Relaxed structures from a DFT study of gaseous FeH2(CO)4; name: tetracarbonyldihydridoiron

They can include metastable forms and fragments. An ion may have rearranged or come apart. Learned potentials proposed many of the starting structures.

The neutral form of FeH2(CO)4 (4 C, 1 Fe, 2 H and 4 O atoms, singlet), relaxed in ωB97X-D3(BJ):
11
pbc="F F F"
Fe 0.099 0.019 -0.071
H 0.887 -0.727 -1.119
H 1.115 1.107 -0.313
C -0.677 1.114 1.159
O -1.129 1.827 1.916
C 1.461 -0.589 0.928
O 2.38 -0.947 1.487
C -0.996 -1.432 0.038
O -1.653 -2.356 0.072
C -0.576 0.757 -1.56
O -0.912 1.226 -2.537

The cation of FeH2(CO)4 (4 C, 1 Fe, 2 H and 4 O atoms, charge +1, quartet), relaxed in ωB97X-D3(BJ):
11
pbc="F F F"
Fe -0.205 0.171 0.619
H 0.105 -0.664 -3.325
H 1.572 -0.801 -2.144
C -0.814 2.082 0.815
O -1.154 3.145 0.917
C 1.561 -0.085 1.526
O 2.551 -0.229 2.034
C -1.575 -1.071 1.416
O -2.339 -1.766 1.852
C 0.51 -0.569 -2.31
O -0.214 -0.214 -1.401

The anion of FeH2(CO)4 (4 C, 1 Fe, 2 H and 4 O atoms, charge -1, doublet), relaxed in ωB97X-D3(BJ):
11
pbc="F F F"
Fe -0.063 0.125 -0.3
H 2.044 -1.332 -0.35
H 1.098 1.104 -0.626
C -0.573 1.031 1.171
O -0.815 1.614 2.131
C 1.49 -0.754 0.458
O 1.987 -0.802 1.57
C -1.057 -1.339 -0.117
O -1.703 -2.283 0.036
C -0.941 1.013 -1.573
O -1.467 1.622 -2.399
